Relaxed structures from a DFT study of an O vacancy near the interface of HfO2 on Si(001)

They can include metastable forms and reference structures, such as a clean host or a free molecule. Learned potentials proposed many of the starting structures, and made any amorphous part.

A periodic cell (H4Hf39O89Si104, charge +1, net moment 1 μB), relaxed in r2SCAN:
236
Lattice="10.8885 0 0 0 10.8885 0 -0.3885 -0.5417 31.6355" pbc="T T T"
O 1.323 9.342 0.142
O 1.202 4.132 0.236
Si 7.613 8.344 0.353
Si 0.155 10.474 0.396
Si 5.323 10.661 0.432
Si 2.418 3.058 0.513
Si -0.005 5.17 0.644
Si 7.436 3.15 0.713
Si 5.821 4.944 0.713
Si 2.374 8.203 0.68
Si 1.242 1.301 1.663
Si 9.309 9.453 1.66
Si 6.523 1.304 1.814
Si 9.305 4 1.897
Si 3.97 4.084 1.918
Si 6.69 6.766 1.88
Si 3.908 9.467 1.892
Si 1.138 6.726 1.967
Si 8.005 -0.046 3.088
Si 10.728 2.585 3.129
Si 2.542 0 3.174
Si 5.282 8.095 3.224
Si 10.615 8.134 3.183
Si 5.213 2.63 3.266
Si 2.587 5.422 3.267
Si 8.053 5.444 3.275
Si 9.352 1.28 4.52
Si 1.189 3.996 4.522
Si 1.146 9.502 4.509
Si 6.664 9.494 4.517
Si 3.874 1.295 4.622
Si 6.628 4.037 4.556
Si 3.913 6.781 4.621
Si 9.379 6.782 4.64
Si 5.292 -0.062 5.912
Si 10.694 -0.055 5.914
Si 2.525 2.677 5.946
Si 8.007 2.667 5.892
Si 5.273 5.391 5.944
Si 10.758 5.382 5.919
Si 7.987 8.148 5.936
Si 2.516 8.151 5.91
Si 1.161 1.312 7.281
Si 6.643 1.311 7.28
Si 3.903 4.035 7.308
Si 9.368 4.032 7.257
Si 1.204 6.756 7.299
Si 6.635 6.775 7.282
Si 3.909 9.482 7.266
Si 9.351 9.485 7.309
Si 2.552 -0.039 8.613
Si 10.713 2.686 8.641
Si 8.017 5.41 8.606
Si 5.256 8.117 8.636
Si 7.992 -0.042 8.67
Si 5.28 2.669 8.652
Si 2.561 5.405 8.681
Si 10.714 8.114 8.656
Si 3.889 1.306 10.003
Si 9.365 1.337 10.011
Si 1.182 4.03 10.029
Si 6.663 4.067 9.972
Si 9.357 6.74 10.017
Si 3.938 6.762 10.036
Si 1.216 9.487 9.985
Si 6.602 9.474 10.014
Si -0.124 -0.02 11.337
Si 8.022 2.739 11.345
Si 5.23 -0.05 11.376
Si 2.547 2.664 11.39
Si 5.311 5.384 11.376
Si 10.727 5.398 11.402
Si 2.568 8.14 11.366
Si 7.95 8.076 11.355
Si 6.585 1.414 12.624
Si 9.36 9.482 12.584
Si 3.941 4.019 12.725
Si 1.247 6.76 12.725
Si 1.202 1.312 12.795
Si 9.373 4.048 12.794
Si 6.631 6.716 12.805
Si 3.888 9.475 12.792
Si 7.996 0.037 13.806
Si 10.697 8.141 13.96
Si 5.274 2.681 14.135
Si 2.654 5.404 14.096
Si 5.23 8.075 14.142
Si 2.55 -0.039 14.2
Si -0.116 2.717 14.172
Si 8.007 5.362 14.206
Si 6.694 9.587 15.152
Si 9.249 1.31 15.304
Si 9.481 6.757 15.415
Si 1.126 9.413 15.438
Si 1.321 4.086 15.525
Si 3.969 1.293 15.583
Si 6.606 4.007 15.601
Si 3.931 6.717 15.64
Si 8.135 8.344 16.431
Si 10.333 10.597 16.568
Si 0.35 5.862 16.726
Si 1.994 7.614 16.667
Si 5.572 -0.024 16.757
Si 7.693 2.282 16.791
Si 2.925 2.966 16.904
Si 5.164 5.198 17.092
O 9.186 9.486 17.221
O 6.657 1.092 17.349
O 7 7.651 17.33
O 4.054 4.015 17.604
O 10.584 0.433 18.035
H 8.391 2.831 17.982
O 5.026 9.876 17.979
H 2.176 8.048 18.071
O 0 5.418 18.244
O 2.376 2.365 18.335
O 5.772 5.753 18.517
Hf 5.985 8.017 19.007
Hf 9.216 10.255 19.326
O 7.71 8.999 19.41
Hf 0.981 1.41 19.46
O 3.915 7.9 19.592
O 1.682 10.314 19.558
Hf 3.691 10.027 19.709
O 10.573 2.854 19.803
O 8.583 6.157 19.836
O 8.073 0.921 19.94
O 4.321 1.087 19.917
O 5.973 3.026 20.032
Hf 10.124 4.869 19.977
Hf 3.92 3.198 20.108
O 10.105 8.771 20.335
Hf 6.85 4.978 20.381
O 2.488 4.609 20.491
O 5.491 9.768 20.65
O 8.502 3.784 20.663
O 6.517 7.136 20.731
O 10.486 0.399 20.791
Hf 6.226 0.968 20.801
O 4.824 5.105 20.984
O 2.056 1.981 21.083
Hf 3.341 6.661 21.113
Hf 8.361 7.871 21.169
Hf 9.208 2.026 21.42
Hf 0.87 9.615 21.485
O 0.362 5.306 21.552
O 1.538 7.668 21.601
O 2.97 10.079 21.644
O 7.65 9.89 21.889
O 4.033 2.923 22.139
O 7.295 1.976 22.276
Hf 1.689 3.826 22.269
O 4.437 7.648 22.349
O 9.147 6.382 22.408
O 6.934 4.934 22.474
O -0.194 2.869 22.561
O 5.215 0.511 22.655
Hf 3.19 0.906 22.733
Hf 5.703 9.135 22.754
O 10.238 8.783 22.91
O 3.106 5.387 23.02
Hf 0.157 6.792 22.992
Hf 5.044 4.588 23.072
O 1.133 -0.168 23.246
O 7.407 7.969 23.25
O 9.313 0.783 23.371
O 2.105 2.341 23.726
Hf 8.639 9.816 23.707
Hf 7.859 6.024 24.012
Hf 0.245 1.538 24.085
O 0.898 5.09 24.069
Hf 6.653 1.523 24.163
O 5.461 3.171 24.42
O 1.685 7.755 24.356
O 6.683 10.409 24.381
O 3.324 -0.19 24.528
O 5.715 5.93 24.515
O 9.94 6.67 24.832
O 4.99 8.603 24.762
Hf 2.613 6.091 24.949
O 8.534 4.426 25.226
Hf 1.653 9.635 25.275
O 0.256 2.907 25.543
O 7.948 1.587 25.733
O 8.812 9.64 25.709
O 0.734 0.45 25.79
O 5.213 1.285 25.799
Hf 10.534 4.847 25.778
O 7.669 7.046 25.825
Hf 4.737 10.246 25.962
Hf 5.706 7.246 26.084
Hf 4.423 3.022 26.384
O 3.704 6.824 26.479
O 1.449 5.716 26.55
Hf 9.417 7.808 26.566
O 0.328 8.768 26.681
O 3.008 9.487 26.807
Hf 7.854 3.296 26.918
O 5.979 4.184 26.863
O 6.211 9.169 27.067
Hf 8.003 -0.146 27.338
O 2.538 2.731 27.288
Hf 0.494 1.857 27.36
O 9.824 3.43 27.378
O 9.917 6.031 27.511
O 9.814 0.536 27.841
O 4.485 0.25 28.012
O 7.136 1.685 28.064
O 6.133 6.719 28.096
Hf 2.434 6.724 28.161
O 8.914 8.933 28.209
O 1.437 0.251 28.546
O 4.76 2.926 28.707
O 3.733 5.276 28.651
Hf -0.082 9.755 28.693
O 7.845 4.33 28.765
Hf 5.884 4.88 28.887
Hf 3.084 9.943 28.887
Hf 10.178 4.679 29.035
O 1.581 8.484 28.997
O 0.586 3.006 29.085
Hf 2.559 3.625 29.135
O 6.908 -0.484 29.199
O 1.272 5.402 29.18
O 4.245 8.305 29.151
Hf 6.26 8.45 29.189
Hf 5.648 1.145 29.299
O 7.433 7.326 30.448
O 10.213 10.268 30.514
O 4.37 -0.126 30.627
O 2.816 2.423 30.717
O 5.349 4.828 30.784
H 7.236 2.275 30.859
O 9.805 5.147 30.911
H 2.643 6.993 31.155
O 6.025 8.958 31.54

A periodic cell (H4Hf39O89Si104, charge +2), relaxed in r2SCAN:
236
Lattice="10.8885 0 0 0 10.8885 0 -0.3885 -0.5417 31.6355" pbc="T T T"
O 1.363 9.364 0.102
O 1.215 4.184 0.219
Si 7.678 8.351 0.433
Si 0.172 10.468 0.387
Si 5.359 10.641 0.463
Si 2.377 3.059 0.571
Si 10.857 5.188 0.626
Si 7.43 3.192 0.716
Si 5.806 5.006 0.724
Si 2.396 8.21 0.657
Si 1.219 1.301 1.687
Si 9.351 9.474 1.706
Si 6.544 1.321 1.815
Si 9.311 4.011 1.913
Si 3.966 4.104 1.921
Si 1.134 6.747 1.942
Si 6.708 6.78 1.93
Si 3.919 9.46 1.899
Si 8.027 -0.019 3.104
Si 2.556 0.01 3.175
Si 10.72 2.591 3.152
Si 10.646 8.145 3.205
Si 5.228 2.656 3.262
Si 2.581 5.447 3.259
Si 8.069 5.451 3.303
Si 5.289 8.11 3.251
Si 1.194 4.014 4.522
Si 1.168 9.517 4.523
Si 6.676 9.517 4.525
Si 3.887 1.313 4.615
Si 9.355 1.297 4.55
Si 6.637 4.049 4.571
Si 3.91 6.791 4.628
Si 9.398 6.797 4.654
Si 5.3 -0.042 5.915
Si 10.706 -0.045 5.923
Si 2.534 2.693 5.941
Si 8.008 2.681 5.912
Si 5.274 5.403 5.948
Si 10.769 5.394 5.929
Si 2.527 8.164 5.924
Si 7.998 8.164 5.938
Si 1.171 1.329 7.28
Si 6.645 1.325 7.291
Si 3.907 4.047 7.31
Si 9.375 4.048 7.264
Si 1.211 6.77 7.307
Si 6.64 6.79 7.279
Si 3.919 9.499 7.27
Si 9.359 9.497 7.313
Si 2.558 -0.024 8.612
Si 10.72 2.699 8.64
Si 8.02 5.426 8.606
Si 5.264 8.132 8.635
Si 7.997 -0.031 8.672
Si 5.281 2.682 8.657
Si 2.566 5.416 8.683
Si 10.719 8.125 8.66
Si 3.89 1.32 10.004
Si 9.369 1.35 10.007
Si 1.186 4.043 10.028
Si 6.666 4.082 9.969
Si 3.944 6.776 10.032
Si 9.36 6.753 10.017
Si 1.221 9.501 9.982
Si 6.607 9.487 10.014
Si -0.122 -0.005 11.329
Si 8.023 2.75 11.339
Si 5.232 -0.038 11.372
Si 2.547 2.677 11.389
Si 5.314 5.395 11.371
Si 10.728 5.409 11.398
Si 7.951 8.087 11.353
Si 2.573 8.153 11.358
Si 6.583 1.428 12.62
Si 9.36 9.498 12.573
Si 3.943 4.031 12.718
Si 1.251 6.772 12.713
Si 1.199 1.326 12.788
Si 9.373 4.058 12.787
Si 6.631 6.727 12.798
Si 3.89 9.488 12.785
Si 7.994 0.049 13.797
Si 10.699 8.155 13.938
Si 5.27 2.691 14.132
Si 2.657 5.415 14.085
Si 5.23 8.085 14.132
Si 2.55 -0.024 14.187
Si -0.121 2.726 14.165
Si 8.002 5.367 14.195
Si 6.691 9.598 15.142
Si 9.24 1.323 15.297
Si 9.481 6.77 15.383
Si 1.129 9.424 15.415
Si 1.321 4.097 15.511
Si 3.96 1.304 15.581
Si 6.603 4.013 15.598
Si 3.932 6.73 15.629
Si 8.139 8.349 16.406
Si 10.338 -0.283 16.538
Si 1.996 7.63 16.648
Si 5.56 -0.022 16.746
Si 0.349 5.884 16.686
Si 7.679 2.282 16.787
Si 2.92 2.986 16.898
Si 5.158 5.208 17.079
O 9.194 9.488 17.201
O 7.016 7.656 17.325
O 6.635 1.097 17.355
O 4.044 4.035 17.617
O 10.599 0.434 18.012
H 8.376 2.833 17.978
O 5.017 9.865 17.973
H 2.165 8.064 18.056
O -0.019 5.443 18.204
O 2.369 2.396 18.342
O 5.766 5.774 18.511
Hf 5.988 8.037 18.98
Hf 9.236 10.233 19.285
Hf 0.976 1.405 19.44
O 7.716 8.994 19.405
O 1.662 10.301 19.544
O 3.906 7.874 19.601
Hf 3.656 10.015 19.683
O 10.556 2.848 19.76
O 8.547 6.183 19.829
O 8.071 0.892 19.87
O 4.28 1.072 19.882
Hf 10.096 4.869 19.908
O 5.924 3.022 19.991
Hf 3.872 3.181 20.091
Hf 6.822 5.002 20.33
O 10.112 8.754 20.315
O 2.486 4.646 20.497
O 8.46 3.784 20.569
O 5.473 9.755 20.615
Hf 6.216 0.993 20.708
O 10.479 0.388 20.774
O 6.471 7.186 20.751
O 4.823 5.097 20.975
Hf 3.295 6.574 21.008
O 2.059 2.008 21.051
Hf 8.372 7.851 21.147
Hf 9.193 2.032 21.327
O 0.336 5.311 21.453
Hf 0.853 9.593 21.487
O 1.553 7.631 21.567
O 2.95 10.085 21.631
O 7.624 9.886 21.884
O 7.3 1.976 22.145
O 4.041 2.901 22.149
Hf 1.623 3.85 22.314
O 6.938 5.021 22.421
O 9.164 6.377 22.404
O -0.239 2.822 22.519
O 4.282 7.652 22.455
O 5.241 0.513 22.589
Hf 3.186 0.92 22.706
Hf 5.741 9.186 22.653
O 10.213 8.774 22.874
Hf 5.112 4.485 23.046
Hf 0.188 6.734 22.995
O 3.131 5.378 23.055
O 7.385 7.958 23.233
O 1.077 -0.164 23.25
O 9.184 0.786 23.41
O 2.052 2.32 23.69
Hf 8.641 9.755 23.698
O 0.713 4.984 23.904
Hf 7.886 6.021 23.974
Hf 0.187 1.538 24.077
Hf 6.785 1.494 24.059
O 5.936 3.234 24.276
Hf 3.513 6.983 24.297
O 1.732 7.893 24.268
O 3.331 -0.243 24.447
O 6.589 10.325 24.362
O 5.506 5.968 24.515
O 4.901 8.511 24.728
O 9.946 6.706 24.813
O 8.495 4.454 25.204
Hf 1.637 9.694 25.291
O 5.169 1.319 25.616
O 0.284 2.877 25.565
O 7.981 1.534 25.749
Hf -0.256 4.849 25.717
O 8.796 9.643 25.692
O 0.673 0.454 25.796
O 7.641 7.028 25.784
Hf 4.813 10.27 25.83
Hf 5.76 7.256 26.269
O 3.714 6.863 26.366
O 1.359 5.591 26.571
Hf 9.423 7.788 26.552
O 0.334 8.746 26.682
Hf 7.763 3.329 26.803
O 3.092 9.603 26.771
O 5.77 4.043 26.95
O 6.217 9.205 27.025
Hf 4.524 2.455 27.14
Hf 8.009 -0.099 27.286
O 9.728 3.392 27.345
Hf 0.435 1.858 27.391
O 2.547 2.688 27.504
O 9.826 6.053 27.511
O 9.796 0.516 27.872
O 6.897 1.681 27.935
Hf 2.303 6.582 27.949
O 4.505 0.512 28.051
O 6.179 6.723 28.173
O 8.869 8.907 28.194
O 1.421 0.225 28.538
O 3.643 5.216 28.62
O 7.77 4.324 28.705
Hf -0.05 9.721 28.697
Hf 3.149 9.926 28.827
Hf 5.813 4.871 28.937
O 1.692 8.464 28.901
Hf 10.023 4.677 28.994
O 4.876 2.895 29.138
O 0.449 3.007 29.106
O 7.03 -0.432 29.236
O 1.151 5.418 29.229
O 4.508 8.537 29.192
Hf 2.35 3.697 29.309
Hf 6.488 8.483 29.262
Hf 5.793 1.106 29.584
O 7.575 7.342 30.537
O 10.205 10.229 30.501
O 4.415 -0.094 30.675
H 7.278 2.303 30.848
O 2.723 2.382 30.759
O 5.337 5.016 30.832
O 9.721 5.095 30.9
H 2.679 7.003 31.141
O 6.113 8.979 31.56

A periodic cell (H4Hf39O89Si104, charge +2), relaxed in r2SCAN:
236
Lattice="10.8885 0 0 0 10.8885 0 -0.3885 -0.5417 31.6355" pbc="T T T"
O 1.303 4.228 0.128
O 1.366 9.362 0.126
Si 7.661 8.318 0.364
Si 0.167 10.46 0.393
Si 5.354 10.604 0.466
Si 2.39 3.025 0.563
Si 0.011 5.173 0.608
Si 7.464 3.171 0.711
Si 5.84 4.987 0.724
Si 2.399 8.205 0.664
Si 1.214 1.293 1.694
Si 9.341 9.437 1.671
Si 6.56 1.296 1.794
Si 9.355 3.988 1.902
Si 3.986 4.079 1.899
Si 1.151 6.727 1.943
Si 6.738 6.764 1.921
Si 3.926 9.44 1.913
Si 8.038 -0.049 3.086
Si 2.564 -0.001 3.175
Si 5.248 2.635 3.245
Si 10.734 2.575 3.167
Si 2.602 5.421 3.248
Si 5.311 8.086 3.246
Si 10.647 8.128 3.188
Si 8.104 5.436 3.288
Si 9.361 1.268 4.542
Si 1.214 4 4.524
Si 1.173 9.499 4.512
Si 6.69 9.5 4.52
Si 3.906 1.3 4.608
Si 6.66 4.032 4.551
Si 3.928 6.768 4.619
Si 9.417 6.781 4.651
Si 5.315 -0.057 5.909
Si 10.718 -0.064 5.919
Si 2.555 2.678 5.939
Si 8.021 2.662 5.902
Si 5.296 5.383 5.936
Si 10.788 5.381 5.928
Si 2.54 8.146 5.91
Si 8.014 8.148 5.933
Si 1.186 1.313 7.274
Si 6.66 1.311 7.287
Si 3.928 4.033 7.306
Si 9.39 4.031 7.256
Si 1.229 6.757 7.304
Si 6.655 6.774 7.272
Si 3.932 9.483 7.26
Si 9.374 9.481 7.312
Si 2.573 -0.039 8.606
Si 10.736 2.685 8.635
Si 8.036 5.412 8.6
Si 5.278 8.117 8.628
Si 8.013 -0.044 8.668
Si 5.298 2.669 8.655
Si 2.586 5.404 8.678
Si 10.736 8.112 8.658
Si 3.905 1.306 9.999
Si 9.385 1.338 10.005
Si 1.202 4.031 10.022
Si 6.682 4.07 9.966
Si 9.375 6.74 10.012
Si 3.96 6.765 10.03
Si 1.236 9.489 9.98
Si 6.621 9.474 10.008
Si -0.106 -0.017 11.329
Si 8.04 2.741 11.337
Si 7.967 8.076 11.348
Si 5.248 -0.05 11.367
Si 2.563 2.665 11.384
Si 5.33 5.386 11.37
Si 10.744 5.398 11.393
Si 2.589 8.142 11.357
Si 6.598 1.418 12.614
Si 9.374 9.486 12.573
Si 3.956 4.022 12.714
Si 1.263 6.762 12.713
Si 1.215 1.317 12.787
Si 9.389 4.051 12.786
Si 6.648 6.719 12.797
Si 3.906 9.479 12.782
Si 8.01 0.042 13.795
Si 10.713 8.145 13.943
Si 5.285 2.683 14.125
Si 2.667 5.405 14.085
Si 5.247 8.079 14.13
Si 2.566 -0.033 14.185
Si -0.104 2.72 14.164
Si 8.021 5.363 14.197
Si 6.707 9.594 15.141
Si 9.256 1.318 15.293
Si 9.497 6.761 15.398
Si 1.142 9.419 15.417
Si 1.333 4.09 15.516
Si 3.976 1.3 15.575
Si 6.616 4.008 15.59
Si 3.942 6.725 15.622
Si 8.157 8.351 16.409
Si 10.355 -0.281 16.544
Si 2.009 7.625 16.649
Si 5.576 -0.019 16.743
Si 0.368 5.874 16.706
Si 7.697 2.283 16.783
Si 2.933 2.975 16.899
Si 5.167 5.202 17.068
O 9.21 9.493 17.205
O 6.658 1.094 17.349
O 7.027 7.659 17.319
O 4.057 4.028 17.603
O 10.61 0.445 18.017
H 8.396 2.835 17.972
O 5.023 9.879 17.971
H 2.182 8.064 18.053
O 0.022 5.433 18.23
O 2.39 2.382 18.344
O 5.775 5.77 18.492
Hf 5.98 8.035 18.962
Hf 9.239 10.254 19.289
Hf 0.991 1.414 19.447
O 7.705 9.025 19.391
O 3.9 7.89 19.581
O 1.672 10.312 19.558
Hf 3.677 10.027 19.691
O 10.591 2.865 19.799
O 8.585 6.183 19.81
O 8.097 0.921 19.887
O 4.312 1.08 19.914
Hf 10.126 4.884 19.943
O 5.961 3.027 20.002
Hf 3.917 3.196 20.104
Hf 6.842 4.996 20.32
O 10.108 8.774 20.32
O 2.494 4.622 20.537
O 8.496 3.795 20.594
O 5.471 9.751 20.631
Hf 6.246 0.95 20.745
O 6.499 7.159 20.689
O 10.492 0.405 20.788
O 4.823 5.099 20.965
O 2.06 1.993 21.082
Hf 3.347 6.655 21.079
Hf 8.347 7.876 21.123
Hf 9.216 2.046 21.363
O 0.344 5.294 21.542
Hf 0.863 9.619 21.486
O 1.536 7.66 21.609
O 2.957 10.093 21.642
O 7.611 9.927 21.882
O 4.052 2.907 22.148
O 7.318 1.973 22.173
Hf 1.683 3.827 22.289
O 4.417 7.619 22.348
O 6.958 5.027 22.401
O 9.132 6.397 22.375
O 5.246 0.52 22.625
O -0.215 2.867 22.576
Hf 3.211 0.928 22.711
Hf 5.682 9.126 22.705
O 10.201 8.785 22.881
Hf 5.126 4.54 23.044
Hf 0.113 6.79 22.953
O 3.153 5.281 23.16
O 7.38 7.974 23.207
O 1.082 -0.181 23.279
O 9.242 0.801 23.408
O 2.083 2.323 23.719
Hf 8.618 9.799 23.681
Hf 7.838 6.054 23.985
Hf 0.221 1.543 24.092
Hf 6.723 1.506 24.062
O 0.867 5.118 24.056
O 5.857 3.222 24.279
O 1.638 7.807 24.355
O 6.615 10.347 24.403
O 3.334 -0.244 24.452
O 5.702 5.882 24.55
O 4.941 8.525 24.74
O 9.896 6.664 24.802
Hf 2.539 6.188 24.911
O 8.468 4.439 25.203
Hf 1.671 9.694 25.283
O 0.281 2.912 25.585
O 5.143 1.311 25.682
O 8.817 9.659 25.686
O 0.726 0.468 25.819
O 7.94 1.534 25.75
Hf 10.464 4.827 25.767
O 7.627 7.101 25.798
Hf 4.832 10.226 25.821
Hf 5.661 7.204 26.082
O 1.394 5.687 26.519
O 3.65 6.755 26.507
Hf 9.403 7.826 26.528
O 0.339 8.754 26.689
Hf 7.676 3.288 26.799
O 3.096 9.602 26.799
O 5.697 3.999 26.976
O 6.215 9.237 27.073
Hf 4.467 2.404 27.218
Hf 7.96 -0.129 27.288
O 9.657 3.381 27.322
Hf 0.394 1.843 27.403
O 9.825 6.011 27.454
O 2.492 2.729 27.578
O 9.767 0.512 27.866
O 6.917 1.658 27.982
O 4.481 0.521 28.141
O 6.085 6.704 28.087
Hf 2.303 6.635 28.157
O 8.883 8.898 28.186
O 1.399 0.236 28.538
O 7.74 4.339 28.701
Hf -0.084 9.728 28.691
O 3.565 5.211 28.808
Hf 5.77 4.89 28.936
Hf 3.126 9.959 28.851
Hf 9.888 4.66 28.992
O 1.645 8.479 28.966
O 0.335 3.008 29.123
O 4.915 2.884 29.188
O 1.042 5.432 29.175
Hf 6.37 8.441 29.181
O 4.379 8.45 29.181
O 6.998 -0.477 29.26
Hf 2.229 3.685 29.394
Hf 5.814 1.091 29.644
O 7.515 7.321 30.455
O 10.207 10.23 30.509
O 4.399 -0.142 30.681
O 2.695 2.282 30.736
H 7.332 2.293 30.847
O 5.4 5.035 30.848
O 9.716 5.089 30.912
H 2.667 7.001 31.132
O 6.073 8.928 31.552

A periodic cell (H4Hf39O89Si104), relaxed in r2SCAN:
236
Lattice="10.8885 0 0 0 10.8885 0 -0.3885 -0.5417 31.6355" pbc="T T T"
O 1.282 9.372 0.149
O 1.197 4.215 0.243
Si 7.594 8.294 0.351
Si 0.121 10.51 0.405
Si 5.492 10.749 0.356
Si 7.39 3.101 0.473
Si 2.35 3.084 0.616
Si 5.849 4.949 0.726
Si 10.823 5.203 0.664
Si 2.362 8.258 0.7
Si 9.247 9.506 1.649
Si 1.178 1.329 1.713
Si 9.188 3.987 1.813
Si 3.948 9.556 1.812
Si 6.457 1.461 1.88
Si 3.95 4.148 1.937
Si 6.67 6.77 1.925
Si 1.091 6.781 1.966
Si 7.939 0.03 3.074
Si 10.645 2.644 3.116
Si 2.551 0.029 3.155
Si 5.244 8.154 3.198
Si 10.575 8.197 3.179
Si 5.167 2.723 3.34
Si 2.545 5.48 3.266
Si 8.049 5.451 3.274
Si 9.306 1.323 4.52
Si 1.141 4.043 4.507
Si 6.626 9.545 4.503
Si 1.13 9.555 4.495
Si 3.826 1.348 4.636
Si 6.605 4.107 4.592
Si 3.886 6.838 4.609
Si 9.351 6.823 4.631
Si 5.261 -0.011 5.906
Si 10.671 -0.004 5.901
Si 2.472 2.726 5.946
Si 7.975 2.711 5.902
Si 10.733 5.433 5.916
Si 2.49 8.2 5.903
Si 7.956 8.196 5.918
Si 5.246 5.462 5.952
Si 1.124 1.361 7.285
Si 6.615 1.353 7.282
Si 3.874 4.083 7.294
Si 9.345 4.079 7.255
Si 1.184 6.801 7.294
Si 6.609 6.837 7.285
Si 3.883 9.531 7.261
Si 9.329 9.528 7.291
Si 2.527 0.01 8.606
Si 5.252 2.716 8.643
Si 10.684 2.734 8.644
Si 7.992 5.46 8.599
Si 5.232 8.173 8.637
Si 10.692 8.159 8.645
Si 7.972 -0.002 8.661
Si 2.541 5.449 8.675
Si 3.868 1.35 9.996
Si 9.342 1.377 10.007
Si 1.164 4.073 10.023
Si 6.641 4.111 9.96
Si 3.921 6.804 10.029
Si 9.339 6.783 10.009
Si 1.197 9.529 9.976
Si 6.586 9.52 10.011
Si 10.746 0.021 11.329
Si 8.001 2.78 11.335
Si 7.933 8.117 11.348
Si 5.215 -0.005 11.368
Si 2.528 2.706 11.384
Si 5.295 5.424 11.369
Si 10.71 5.44 11.392
Si 2.551 8.181 11.356
Si 6.57 1.454 12.618
Si 9.346 9.52 12.577
Si 3.928 4.056 12.716
Si 1.235 6.796 12.714
Si 1.185 1.351 12.786
Si 9.359 4.085 12.782
Si 6.62 6.753 12.796
Si 3.877 9.514 12.778
Si 7.986 0.079 13.799
Si 10.686 8.173 13.948
Si 5.259 2.715 14.126
Si 2.643 5.439 14.087
Si 5.22 8.114 14.129
Si 2.539 -0.002 14.184
Si -0.131 2.754 14.165
Si 7.997 5.396 14.196
Si 6.69 9.62 15.14
Si 9.24 1.345 15.303
Si 9.48 6.783 15.406
Si 1.123 9.443 15.417
Si 1.317 4.114 15.516
Si 3.959 1.32 15.572
Si 6.598 4.034 15.586
Si 3.926 6.752 15.626
Si 8.137 8.374 16.409
Si 10.34 -0.261 16.55
Si 5.561 -0.001 16.744
Si 0.355 5.892 16.716
Si 1.992 7.649 16.653
Si 7.677 2.31 16.786
Si 2.923 2.992 16.897
Si 5.159 5.225 17.068
O 9.195 9.512 17.2
O 6.635 1.123 17.343
O 7.003 7.678 17.307
O 4.048 4.049 17.584
O 10.615 0.443 18.023
H 8.368 2.865 17.979
O 5.02 9.89 17.963
H 2.168 8.09 18.057
O 0.029 5.438 18.238
O 2.392 2.385 18.333
O 5.779 5.775 18.489
Hf 5.996 8.036 18.986
Hf 9.256 10.244 19.307
O 7.738 9 19.386
Hf 1.014 1.41 19.458
O 3.918 7.886 19.579
O 1.694 10.308 19.554
Hf 3.699 10.025 19.703
O 10.608 2.856 19.789
O 8.605 6.16 19.808
O 8.114 0.911 19.889
O 4.336 1.076 19.907
O 5.99 3.017 20.005
Hf 10.149 4.871 19.963
Hf 3.942 3.191 20.125
Hf 6.874 4.982 20.33
O 10.135 8.761 20.328
O 2.522 4.62 20.533
O 8.525 3.779 20.61
O 5.509 9.739 20.618
O 6.53 7.142 20.693
O 10.514 0.395 20.789
Hf 6.265 0.946 20.758
O 4.855 5.09 20.961
O 2.084 1.989 21.077
Hf 3.375 6.647 21.089
Hf 8.374 7.865 21.144
Hf 9.241 2.027 21.385
O 0.382 5.286 21.547
Hf 0.891 9.611 21.495
O 1.57 7.653 21.601
O 2.987 10.08 21.641
O 7.67 9.886 21.868
O 4.069 2.905 22.146
O 7.349 1.946 22.189
Hf 1.722 3.825 22.303
O 4.455 7.613 22.341
O 7.003 5.01 22.397
O 9.176 6.386 22.377
O 5.269 0.495 22.615
O -0.184 2.863 22.571
Hf 3.238 0.907 22.734
Hf 5.725 9.114 22.733
O 10.257 8.78 22.895
Hf 5.166 4.55 23.049
Hf 0.158 6.781 22.966
O 3.191 5.289 23.149
O 7.428 7.952 23.214
O 1.128 -0.161 23.255
O 9.291 0.785 23.403
O 2.117 2.324 23.718
Hf 8.656 9.788 23.697
Hf 7.894 6.021 24.011
Hf 0.256 1.545 24.103
Hf 6.762 1.495 24.11
O 0.919 5.107 24.058
O 5.839 3.195 24.248
O 1.686 7.8 24.337
O 6.677 10.328 24.371
O 3.369 -0.23 24.466
O 5.772 5.872 24.54
O 4.982 8.522 24.726
O 9.954 6.653 24.806
Hf 2.591 6.193 24.925
O 8.538 4.418 25.223
Hf 1.692 9.677 25.292
O 0.342 2.916 25.582
O 5.25 1.264 25.665
O 8.841 9.632 25.692
O 0.765 0.472 25.809
O 7.997 1.531 25.758
Hf 10.539 4.832 25.794
O 7.696 7.062 25.81
Hf 4.838 10.205 25.868
Hf 5.729 7.204 26.098
O 1.468 5.717 26.532
O 3.728 6.751 26.488
Hf 9.468 7.815 26.549
O 0.381 8.762 26.655
O 3.087 9.547 26.774
Hf 7.78 3.262 26.875
O 5.81 3.924 27.001
O 6.201 9.114 27.043
Hf 4.548 2.335 27.235
Hf 8.026 -0.158 27.331
O 9.771 3.398 27.345
Hf 0.466 1.851 27.412
O 2.574 2.703 27.53
O 9.908 6.016 27.477
O 9.828 0.524 27.857
O 4.539 0.421 28.008
O 7.066 1.635 28.057
O 6.126 6.632 28.095
Hf 2.467 6.698 28.203
O 8.993 8.902 28.19
O 1.46 0.251 28.536
O 7.847 4.335 28.727
Hf -0.037 9.737 28.729
O 3.691 5.203 28.752
Hf 3.162 9.989 28.86
Hf 10.028 4.678 29.029
Hf 5.854 4.813 28.983
O 1.634 8.506 28.982
O 0.461 3.026 29.126
O 4.241 8.284 29.064
O 6.992 10.277 29.132
O 4.902 2.816 29.185
O 1.193 5.44 29.181
Hf 6.265 8.361 29.2
Hf 2.381 3.684 29.344
Hf 5.978 1.048 29.751
O 7.488 7.291 30.444
O 10.216 10.308 30.507
O 4.332 -0.167 30.558
O 2.695 2.383 30.802
O 5.354 5.045 30.854
O 9.774 5.177 30.907
H 2.592 7.023 31.16
H 6.511 0.089 31.302
O 5.93 8.796 31.498
